Relaxed structures: InAs0.1875P0.8125/In0.9375Ga0.0625P on In0.9375Ga0.0625P(110)

Each layer is strained to the substrate's lattice, and an alloy is one quasirandom cell.

Bulk InAs0.1875P0.8125, strained in its (110) plane (3 As, 16 In and 13 P atoms), relaxed in r2SCAN+rVV10:
32
Lattice="8.283 0 0 0 11.714 0 0 0 8.4424" pbc="T T T"
In 4.141 0.02 1.048
As 2.085 4.381 1.042
P 6.195 4.38 1.04
In 4.181 5.915 1.049
In 8.241 5.868 1.012
P 2.086 10.24 1.04
P 6.197 10.241 1.04
In 0.001 11.687 1.012
P 4.152 1.44 3.172
As 8.274 1.441 3.171
In 2.112 2.937 3.21
In 6.172 2.974 3.167
P 4.148 7.322 3.175
As 8.278 7.321 3.174
In 2.111 8.832 3.165
In 6.174 8.842 3.171
In 4.148 0.009 5.284
P 2.086 4.388 5.293
P 6.197 4.383 5.291
In 8.281 5.832 5.319
In 4.145 5.879 5.285
P 2.086 10.239 5.291
P 6.197 10.239 5.291
In 8.278 11.677 5.318
In 2.078 2.89 7.346
P 4.15 1.441 7.381
P 8.273 1.446 7.38
In 6.203 2.927 7.385
P 4.147 7.323 7.379
P 8.277 7.329 7.378
In 2.079 8.786 7.387
In 6.204 8.796 7.381

A superlattice of the two layers (6 As, 2 Ga, 62 In and 58 P atoms), relaxed in r2SCAN:
128
Lattice="8.283 0 0 0 11.714 0 0 0 33.4508" pbc="T T T"
P 6.196 10.158 0.925
As 2.087 4.44 1.03
In 8.219 5.906 1.005
In 4.203 5.961 1.049
In 8.263 11.649 1
In 4.164 11.704 1.043
P 6.192 4.396 1.07
P 2.089 10.243 1.075
As 8.271 1.431 3.147
In 6.176 8.844 3.13
P 4.157 1.434 3.157
In 2.112 2.94 3.176
In 6.175 2.972 3.178
P 4.15 7.331 3.192
As 8.278 7.325 3.186
In 2.111 8.832 3.189
In 4.149 0.017 5.278
P 2.087 4.375 5.279
P 6.198 4.38 5.298
In 0 5.824 5.32
In 4.144 5.872 5.286
P 2.086 10.249 5.302
P 6.199 10.244 5.259
In 8.278 11.686 5.309
In 2.078 2.89 7.344
P 4.151 1.442 7.378
P 8.273 1.447 7.378
In 6.204 2.926 7.388
P 4.147 7.323 7.374
P 8.277 7.327 7.374
In 2.079 8.786 7.387
In 6.204 8.798 7.358
In 4.142 0.018 9.485
As 2.084 4.379 9.487
P 6.195 4.383 9.479
In 4.18 5.916 9.487
In 8.241 5.871 9.453
P 2.085 10.242 9.478
P 6.198 10.238 9.47
In 0 11.687 9.451
P 4.152 1.437 11.609
As 8.271 1.435 11.615
In 6.172 2.971 11.6
P 4.15 7.328 11.608
As 8.277 7.324 11.616
In 2.11 8.833 11.598
In 6.175 8.849 11.612
In 2.11 2.932 11.66
In 4.146 0.016 13.726
P 2.089 4.387 13.744
P 6.194 4.385 13.715
In 4.144 5.884 13.712
P 2.088 10.241 13.719
P 6.195 10.235 13.748
In 8.281 5.827 13.756
In 8.279 11.675 13.768
P -0.001 1.457 15.823
P 4.142 1.455 15.82
In 2.075 2.925 15.826
In 6.208 2.925 15.801
P 0.001 7.309 15.824
P 4.14 7.307 15.82
In 2.075 8.78 15.803
In 6.207 8.777 15.838
In 0 0.006 17.913
P 2.068 4.369 17.921
P 6.215 4.377 17.892
In 4.139 5.841 17.901
In 0.002 5.85 17.907
P 2.068 10.245 17.885
P 6.214 10.243 17.933
In 4.142 11.712 17.907
P 4.146 1.443 20.006
P 8.278 1.444 20.012
In 2.071 2.927 20.023
In 6.212 2.923 19.98
P -0.001 7.318 19.98
P 4.142 7.316 19.973
In 2.071 8.784 19.967
In 6.212 8.784 20.027
P 2.071 4.437 22.085
P 6.212 4.396 22.055
In 4.162 5.895 22.08
In 8.262 5.894 22.083
P 2.071 10.238 22.051
In 4.162 11.678 22.084
In 8.263 11.676 22.087
P 6.212 10.155 22.192
P 0.001 1.463 24.134
P 4.14 1.463 24.134
In 2.071 2.936 24.134
In 6.212 2.929 24.13
P 4.245 7.412 24.138
P 8.18 7.413 24.137
In 2.071 8.784 24.133
Ga 6.212 8.786 24.154
P 6.212 10.162 26.115
P 2.071 4.424 26.191
P 6.212 4.39 26.207
In 4.16 5.886 26.187
In 8.264 5.885 26.184
P 2.071 10.246 26.208
In 4.161 11.686 26.191
In 8.263 11.684 26.188
P 4.15 1.436 28.281
P 8.274 1.438 28.273
In 2.071 2.932 28.268
In 6.212 2.923 28.284
P 0.001 7.32 28.276
P 4.141 7.317 28.284
In 2.071 8.784 28.284
In 6.212 8.779 28.276
P 2.068 4.422 30.348
P 6.215 4.39 30.363
In 4.161 5.882 30.379
In 8.264 5.89 30.372
P 2.068 10.246 30.36
P 6.214 10.163 30.435
In 4.163 11.677 30.365
In 8.26 11.686 30.357
P 4.149 1.451 32.419
P 8.275 1.454 32.415
In 2.074 2.901 32.38
In 6.208 2.931 32.442
P 4.251 7.428 32.416
P 8.174 7.43 32.412
In 2.075 8.79 32.442
Ga 6.208 8.8 32.401
